Relaxed structures from a DFT study of CH3CHCHC adsorbed on Al/Ni-terminated NiAl(110)

They can include metastable forms and reference structures, such as a clean host or a free molecule. Learned potentials proposed many of the starting structures, and made any amorphous part.

A slab (Al32C4H5Ni32), relaxed in rev-vdW-DF2 with the first 32 atoms held:
73
Lattice="9.9787 0 0 -3.3262 9.408 0 0 0 25" pbc="T T F"
Ni 0 0 6
Al 2.495 0 6
Ni 4.989 0 6
Al 7.484 0 6
Al -0.832 2.352 6
Ni 1.663 2.352 6
Al 4.158 2.352 6
Ni 6.652 2.352 6
Ni -1.663 4.704 6
Al 0.832 4.704 6
Ni 3.326 4.704 6
Al 5.821 4.704 6
Al -2.495 7.056 6
Ni 0 7.056 6
Al 2.495 7.056 6
Ni 4.989 7.056 6
Al 0.832 1.176 8.037
Ni 3.326 1.176 8.037
Al 5.821 1.176 8.037
Ni 8.316 1.176 8.037
Ni 0 3.528 8.037
Al 2.495 3.528 8.037
Ni 4.989 3.528 8.037
Al 7.484 3.528 8.037
Al -0.832 5.88 8.037
Ni 1.663 5.88 8.037
Al 4.158 5.88 8.037
Ni 6.653 5.88 8.037
Ni -1.663 8.232 8.037
Al 0.832 8.232 8.037
Ni 3.326 8.232 8.037
Al 5.821 8.232 8.037
Ni 1.687 2.343 10.018
Al 4.173 2.337 10.037
Ni 6.666 2.338 10.034
Al 0.828 4.699 10.039
Ni 3.329 4.682 10.009
Ni 8.303 4.711 10.026
Ni -0.015 7.056 10.009
Al 7.479 7.058 10.035
Al 2.502 0.003 10.052
Al -0.818 2.358 10.053
Al 5.821 4.7 10.051
Al 2.5 7.051 10.089
Ni 4.985 7.082 10.074
Ni 1.717 9.389 10.108
Al 4.167 9.403 10.121
Ni 6.63 9.397 10.063
Ni 3.386 1.184 11.985
Ni 4.996 3.486 11.976
Ni 0.019 3.564 11.982
Ni 1.61 5.817 11.979
Ni 6.631 5.921 11.967
Ni -1.712 8.239 11.965
Al 5.903 1.192 12.12
Al 4.156 5.774 12.096
Al 0.704 8.203 12.124
Al 0.901 1.211 12.154
Ni 8.418 1.443 12.161
Al 2.502 3.509 12.176
Al 7.473 3.628 12.189
Al -0.86 5.891 12.169
Al 5.823 8.263 12.174
Ni 3.082 7.949 12.328
C 4.338 9.363 13.059
C 3.492 8.914 14.114
H 4.359 6.975 14.409
C 3.409 7.526 14.42
H 6.091 0.174 14.606
H 2.106 5.94 15.097
C 2.362 6.98 15.347
H 1.436 7.572 15.31
H 2.737 6.988 16.386

A slab (Al32C4H5Ni32), relaxed in rev-vdW-DF2 with the first 32 atoms held:
73
Lattice="9.9787 0 0 -3.3262 9.408 0 0 0 25" pbc="T T F"
Ni 0 0 6
Al 2.495 0 6
Ni 4.989 0 6
Al 7.484 0 6
Al -0.832 2.352 6
Ni 1.663 2.352 6
Al 4.158 2.352 6
Ni 6.652 2.352 6
Ni -1.663 4.704 6
Al 0.832 4.704 6
Ni 3.326 4.704 6
Al 5.821 4.704 6
Al -2.495 7.056 6
Ni 0 7.056 6
Al 2.495 7.056 6
Ni 4.989 7.056 6
Al 0.832 1.176 8.037
Ni 3.326 1.176 8.037
Al 5.821 1.176 8.037
Ni 8.316 1.176 8.037
Ni 0 3.528 8.037
Al 2.495 3.528 8.037
Ni 4.989 3.528 8.037
Al 7.484 3.528 8.037
Al -0.832 5.88 8.037
Ni 1.663 5.88 8.037
Al 4.158 5.88 8.037
Ni 6.653 5.88 8.037
Ni -1.663 8.232 8.037
Al 0.832 8.232 8.037
Ni 3.326 8.232 8.037
Al 5.821 8.232 8.037
Ni 1.681 2.345 10.021
Al 4.17 2.346 10.041
Al -0.824 2.36 10.047
Al 0.832 4.704 10.039
Ni 3.34 4.694 10.022
Ni 8.303 4.715 10.022
Al 2.487 7.045 10.042
Ni -0.015 7.063 10.024
Al 7.475 7.061 10.04
Ni 6.635 9.397 10.046
Al 2.498 0 10.065
Ni 5.013 0.01 10.052
Al 7.486 -0.001 10.104
Ni 6.654 2.322 10.062
Al 5.822 4.702 10.067
Ni 4.991 7.079 10.057
Ni 3.383 1.182 11.979
Ni 5.005 3.474 11.983
Ni 0.028 3.562 11.97
Ni 1.64 5.846 11.969
Ni 6.641 5.932 11.981
Ni -1.715 8.223 11.978
Ni 8.485 1.392 12.138
Ni 3.171 8.006 12.128
Al 5.887 1.123 12.194
Al 0.91 1.198 12.153
Al 2.509 3.521 12.167
Al 7.485 3.599 12.17
Al 4.163 5.804 12.172
Al -0.841 5.885 12.169
Al 0.76 8.21 12.165
Al 5.759 8.282 12.184
C 7.48 0.001 13.074
C 4.179 9.332 14.541
H 9.523 0.441 14.884
H 3.237 9.044 15.032
C 8.572 0.149 15.345
C 8.552 0.038 16.831
H 5.965 8.706 17.182
H 4.235 9.149 17.204
H 8.827 0.995 17.304

A slab (Al32C4H5Ni32), relaxed in rev-vdW-DF2 with the first 32 atoms held:
73
Lattice="9.9787 0 0 -3.3262 9.408 0 0 0 25" pbc="T T F"
Ni 0 0 6
Al 2.495 0 6
Ni 4.989 0 6
Al 7.484 0 6
Al -0.832 2.352 6
Ni 1.663 2.352 6
Al 4.158 2.352 6
Ni 6.652 2.352 6
Ni -1.663 4.704 6
Al 0.832 4.704 6
Ni 3.326 4.704 6
Al 5.821 4.704 6
Al -2.495 7.056 6
Ni 0 7.056 6
Al 2.495 7.056 6
Ni 4.989 7.056 6
Al 0.832 1.176 8.037
Ni 3.326 1.176 8.037
Al 5.821 1.176 8.037
Ni 8.316 1.176 8.037
Ni 0 3.528 8.037
Al 2.495 3.528 8.037
Ni 4.989 3.528 8.037
Al 7.484 3.528 8.037
Al -0.832 5.88 8.037
Ni 1.663 5.88 8.037
Al 4.158 5.88 8.037
Ni 6.653 5.88 8.037
Ni -1.663 8.232 8.037
Al 0.832 8.232 8.037
Ni 3.326 8.232 8.037
Al 5.821 8.232 8.037
Al 7.467 0.009 10.026
Al -0.833 2.36 10.043
Al 4.165 2.36 10.049
Ni 6.669 2.365 10.01
Ni -1.659 4.706 10.02
Al 0.829 4.7 10.028
Ni 3.326 4.713 10.004
Al 5.818 4.713 10.034
Al 2.486 7.057 10.049
Ni 4.974 7.065 10.007
Al 7.473 7.058 10.037
Ni 0.002 0.023 10.059
Ni 1.657 2.328 10.068
Ni 0.005 7.074 10.072
Ni 1.604 9.372 10.123
Al -0.847 9.406 10.165
Ni 8.288 1.179 11.949
Ni 1.646 5.849 11.941
Ni 3.328 8.256 11.937
Ni -0.006 3.553 11.961
Ni 5.013 3.595 11.97
Ni 6.624 5.871 11.962
Al 5.849 1.227 12.116
Ni 3.434 1.369 12.09
Al 2.498 3.594 12.136
Ni -1.782 8.043 12.105
Al 5.753 8.22 12.142
Al 0.729 1.242 12.212
Al 7.481 3.536 12.166
Al -0.852 5.833 12.157
Al 4.14 5.901 12.158
Al 0.849 8.169 12.347
C 2.138 0.186 13.081
C 3.127 0.305 14.063
C 0.691 8.572 14.374
H 3.175 1.198 14.707
H 0.105 7.71 14.734
H 5.842 0.259 14.858
C 1.885 8.857 15.262
H 2.528 7.97 15.365
H 1.57 9.165 16.275

A slab (Al32C4H5Ni32), relaxed in rev-vdW-DF2 with the first 32 atoms held:
73
Lattice="9.9787 0 0 -3.3262 9.408 0 0 0 25" pbc="T T F"
Ni 0 0 6
Al 2.495 0 6
Ni 4.989 0 6
Al 7.484 0 6
Al -0.832 2.352 6
Ni 1.663 2.352 6
Al 4.158 2.352 6
Ni 6.652 2.352 6
Ni -1.663 4.704 6
Al 0.832 4.704 6
Ni 3.326 4.704 6
Al 5.821 4.704 6
Al -2.495 7.056 6
Ni 0 7.056 6
Al 2.495 7.056 6
Ni 4.989 7.056 6
Al 0.832 1.176 8.037
Ni 3.326 1.176 8.037
Al 5.821 1.176 8.037
Ni 8.316 1.176 8.037
Ni 0 3.528 8.037
Al 2.495 3.528 8.037
Ni 4.989 3.528 8.037
Al 7.484 3.528 8.037
Al -0.832 5.88 8.037
Ni 1.663 5.88 8.037
Al 4.158 5.88 8.037
Ni 6.653 5.88 8.037
Ni -1.663 8.232 8.037
Al 0.832 8.232 8.037
Ni 3.326 8.232 8.037
Al 5.821 8.232 8.037
Al 7.491 0.01 10.043
Ni 1.676 2.344 10.022
Al -0.831 2.353 10.039
Ni 6.639 2.361 10.022
Al 5.81 4.71 10.04
Ni 8.299 4.711 10.021
Ni 0.017 7.069 10.045
Ni -3.313 9.401 10.024
Al -0.824 9.405 10.04
Al 4.157 2.354 10.066
Al 0.826 4.699 10.053
Ni 3.327 4.732 10.058
Ni 4.965 7.045 10.05
Al 2.492 7.056 10.104
Al 7.481 7.056 10.064
Ni 1.661 9.383 10.058
Ni 3.338 1.124 11.981
Ni 8.339 1.21 11.969
Ni -0.028 3.494 11.972
Ni 4.974 3.581 11.982
Ni 6.595 5.874 11.979
Ni -1.611 8.24 11.977
Ni 3.486 8.46 12.132
Al 0.842 1.17 12.168
Al 5.816 1.253 12.171
Al 2.495 3.454 12.17
Al 7.47 3.535 12.167
Ni 1.491 5.657 12.159
Al -0.913 5.858 12.153
Al 4.091 5.933 12.183
Al 0.894 8.182 12.181
Al 5.893 8.254 12.166
C 2.499 7.058 13.07
C 2.5 7.104 14.538
H 0.426 6.92 14.895
H 3.48 7.218 15.027
C 1.418 7.036 15.35
C 1.468 7.107 16.838
H 2.497 7.23 17.205
H 0.863 7.948 17.215
H 1.045 6.196 17.293

A slab (Al32C4H5Ni32), relaxed in rev-vdW-DF2 with the first 32 atoms held:
73
Lattice="9.9787 0 0 -3.3262 9.408 0 0 0 25" pbc="T T F"
Ni 0 0 6
Al 2.495 0 6
Ni 4.989 0 6
Al 7.484 0 6
Al -0.832 2.352 6
Ni 1.663 2.352 6
Al 4.158 2.352 6
Ni 6.652 2.352 6
Ni -1.663 4.704 6
Al 0.832 4.704 6
Ni 3.326 4.704 6
Al 5.821 4.704 6
Al -2.495 7.056 6
Ni 0 7.056 6
Al 2.495 7.056 6
Ni 4.989 7.056 6
Al 0.832 1.176 8.037
Ni 3.326 1.176 8.037
Al 5.821 1.176 8.037
Ni 8.316 1.176 8.037
Ni 0 3.528 8.037
Al 2.495 3.528 8.037
Ni 4.989 3.528 8.037
Al 7.484 3.528 8.037
Al -0.832 5.88 8.037
Ni 1.663 5.88 8.037
Al 4.158 5.88 8.037
Ni 6.653 5.88 8.037
Ni -1.663 8.232 8.037
Al 0.832 8.232 8.037
Ni 3.326 8.232 8.037
Al 5.821 8.232 8.037
Al 2.48 0.016 10.025
Ni 4.977 0.009 10.006
Al 7.473 -0.001 10.034
Ni 6.639 2.348 10.003
Al 9.14 2.342 10.05
Al 5.826 4.711 10.024
Al 2.487 7.063 10.042
Ni 4.986 7.051 10.018
Al 7.476 7.056 10.044
Ni 6.642 9.387 10.008
Ni 1.676 2.42 10.121
Al 4.149 2.359 10.054
Ni -1.638 4.717 10.076
Ni 3.314 4.695 10.069
Ni -0.02 7.052 10.058
Al 0.829 4.72 10.166
Ni 3.293 1.161 11.943
Ni 5.019 3.564 11.934
Ni -1.679 8.267 11.949
Ni 8.252 1.13 11.97
Ni 6.624 5.881 11.96
Ni 3.321 8.263 11.963
Al 0.782 1.142 12.111
Ni -0.161 3.375 12.089
Al 7.42 3.504 12.136
Ni 1.792 6.052 12.117
Al 0.818 8.303 12.144
Al 5.788 1.189 12.155
Al 4.192 5.918 12.159
Al -0.93 5.968 12.214
Al 5.809 8.233 12.166
Al 2.572 3.546 12.334
C 0.526 4.977 13.092
C 0.681 3.945 14.022
C 2.054 3.409 14.306
H 2.01 2.367 14.668
H -0.14 3.705 14.718
H 2.919 5.31 14.952
C 2.869 4.26 15.282
H 3.9 3.882 15.367
H 2.421 4.251 16.292
